Relaxed structures from a DFT study of the etch step HCl(g) → Cl (on 1 Ta) + H (on 1 C) (HCl breaking its H-Cl bond) on bare TaC(100)

They can include metastable forms and reference structures, such as a clean host or a free molecule. Learned potentials proposed many of the starting structures, and made any amorphous part.

A slab (C52ClHTa52), relaxed in r2SCAN+rVV10 with the first 52 atoms held:
106
Lattice="11.3545 0 0 0 11.3545 0 0 0 22.5" pbc="T T F"
C 0 0 6
Ta 2.184 0.437 6
C 4.367 0.873 6
Ta 6.551 1.31 6
C 8.734 1.747 6
Ta 10.918 2.184 6
C 1.747 2.62 6
Ta 3.93 3.057 6
C 6.114 3.494 6
Ta 8.298 3.93 6
C 10.481 4.367 6
Ta 1.31 4.804 6
C 3.494 5.241 6
Ta 5.677 5.677 6
C 7.861 6.114 6
Ta 10.044 6.551 6
C 0.873 6.987 6
Ta 3.057 7.424 6
C 5.241 7.861 6
Ta 7.424 8.298 6
C 9.608 8.734 6
Ta 0.437 9.171 6
C 2.62 9.608 6
Ta 4.804 10.044 6
C 6.987 10.481 6
Ta 9.171 10.918 6
Ta 0 0 8.227
C 2.184 0.437 8.227
Ta 4.367 0.873 8.227
C 6.551 1.31 8.227
Ta 8.734 1.747 8.227
C 10.918 2.184 8.227
Ta 1.747 2.62 8.227
C 3.93 3.057 8.227
Ta 6.114 3.494 8.227
C 8.298 3.93 8.227
Ta 10.481 4.367 8.227
C 1.31 4.804 8.227
Ta 3.494 5.241 8.227
C 5.677 5.677 8.227
Ta 7.861 6.114 8.227
C 10.044 6.551 8.227
Ta 0.873 6.987 8.227
C 3.057 7.424 8.227
Ta 5.241 7.861 8.227
C 7.424 8.298 8.227
Ta 9.608 8.734 8.227
C 0.437 9.171 8.227
Ta 2.62 9.608 8.227
C 4.804 10.044 8.227
Ta 6.987 10.481 8.227
C 9.171 10.918 8.227
Ta 2.189 0.438 10.396
Ta 6.547 1.314 10.393
Ta 10.925 2.174 10.402
Ta 3.931 3.057 10.396
Ta 8.296 3.932 10.388
Ta 1.315 4.802 10.406
Ta 5.675 5.671 10.396
Ta 10.036 6.593 10.411
Ta 3.052 7.421 10.393
Ta 7.459 8.305 10.409
Ta 0.403 9.162 10.429
Ta 4.804 10.043 10.405
Ta 9.182 10.874 10.41
C 4.369 0.872 10.47
C 8.737 1.739 10.47
C 1.749 2.62 10.469
C 6.117 3.492 10.471
C 10.48 4.371 10.468
C 3.496 5.241 10.47
C 7.86 6.111 10.471
C 0.872 6.983 10.471
C 5.248 7.859 10.466
C 9.609 8.734 10.492
C 2.614 9.603 10.466
C 6.988 10.484 10.471
C 0.004 11.352 10.472
Ta 11.351 0.074 12.532
Ta 4.37 0.886 12.541
Ta 8.725 1.753 12.534
Ta 1.757 2.638 12.541
Ta 6.116 3.487 12.54
Ta 10.474 4.348 12.534
Ta 3.514 5.236 12.541
Ta 7.851 6.083 12.54
Ta 0.892 6.913 12.533
Ta 5.254 7.852 12.531
Ta 2.702 9.617 12.523
Ta 6.962 10.502 12.542
C 2.19 0.433 12.713
C 6.556 1.311 12.717
C 10.917 2.185 12.734
C 3.933 3.053 12.722
C 8.297 3.932 12.716
C 1.31 4.797 12.739
C 5.675 5.676 12.721
C 10.046 6.538 12.681
C 3.058 7.421 12.71
C 7.412 8.293 12.702
Ta 9.504 8.714 12.729
C 4.815 10.044 12.743
C 9.173 10.931 12.68
C 0.478 9.177 12.789
H 0.326 9.161 13.891
Cl 9.601 8.733 15.163

A slab (C52ClHTa52), relaxed in r2SCAN+rVV10 with the first 52 atoms held:
106
Lattice="11.3545 0 0 0 11.3545 0 0 0 22.5" pbc="T T F"
C 0 0 6
Ta 2.184 0.437 6
C 4.367 0.873 6
Ta 6.551 1.31 6
C 8.734 1.747 6
Ta 10.918 2.184 6
C 1.747 2.62 6
Ta 3.93 3.057 6
C 6.114 3.494 6
Ta 8.298 3.93 6
C 10.481 4.367 6
Ta 1.31 4.804 6
C 3.494 5.241 6
Ta 5.677 5.677 6
C 7.861 6.114 6
Ta 10.044 6.551 6
C 0.873 6.987 6
Ta 3.057 7.424 6
C 5.241 7.861 6
Ta 7.424 8.298 6
C 9.608 8.734 6
Ta 0.437 9.171 6
C 2.62 9.608 6
Ta 4.804 10.044 6
C 6.987 10.481 6
Ta 9.171 10.918 6
Ta 0 0 8.227
C 2.184 0.437 8.227
Ta 4.367 0.873 8.227
C 6.551 1.31 8.227
Ta 8.734 1.747 8.227
C 10.918 2.184 8.227
Ta 1.747 2.62 8.227
C 3.93 3.057 8.227
Ta 6.114 3.494 8.227
C 8.298 3.93 8.227
Ta 10.481 4.367 8.227
C 1.31 4.804 8.227
Ta 3.494 5.241 8.227
C 5.677 5.677 8.227
Ta 7.861 6.114 8.227
C 10.044 6.551 8.227
Ta 0.873 6.987 8.227
C 3.057 7.424 8.227
Ta 5.241 7.861 8.227
C 7.424 8.298 8.227
Ta 9.608 8.734 8.227
C 0.437 9.171 8.227
Ta 2.62 9.608 8.227
C 4.804 10.044 8.227
Ta 6.987 10.481 8.227
C 9.171 10.918 8.227
Ta 2.185 0.431 10.393
Ta 6.55 1.31 10.396
Ta 10.918 2.182 10.405
Ta 3.935 3.054 10.396
Ta 8.292 3.926 10.392
Ta 1.302 4.838 10.408
Ta 5.674 5.675 10.388
Ta 10.087 6.561 10.41
Ta 3.014 7.415 10.411
Ta 7.433 8.304 10.402
Ta 0.444 9.136 10.429
Ta 4.804 10.049 10.406
Ta 9.169 10.922 10.396
C 4.365 0.875 10.47
C 8.734 1.747 10.47
C 1.747 2.626 10.467
C 6.114 3.496 10.471
C 10.477 4.366 10.471
C 3.495 5.239 10.471
C 7.868 6.116 10.47
C 0.873 6.987 10.492
C 5.235 7.859 10.469
C 9.609 8.737 10.472
C 2.623 9.606 10.471
C 6.987 10.482 10.469
C 0.003 11.346 10.465
Ta 11.343 0.081 12.523
Ta 4.37 0.893 12.541
Ta 8.72 1.749 12.541
Ta 1.754 2.633 12.532
Ta 6.119 3.494 12.54
Ta 10.459 4.341 12.542
Ta 3.523 5.231 12.54
Ta 7.853 6.104 12.534
Ta 5.259 7.853 12.535
Ta 9.533 8.731 12.533
Ta 2.694 9.625 12.533
Ta 6.968 10.49 12.541
C 2.185 0.437 12.71
C 6.553 1.312 12.721
C 10.918 2.194 12.744
C 3.931 3.054 12.721
C 8.295 3.934 12.716
C 1.314 4.791 12.7
C 5.675 5.676 12.716
C 10.03 6.552 12.681
Ta 0.892 6.883 12.73
C 3.069 7.425 12.681
C 7.421 8.296 12.733
C 4.809 10.044 12.737
C 9.173 10.924 12.713
C 0.429 9.212 12.789
H 0.452 9.05 13.889
Cl 0.877 6.976 15.165
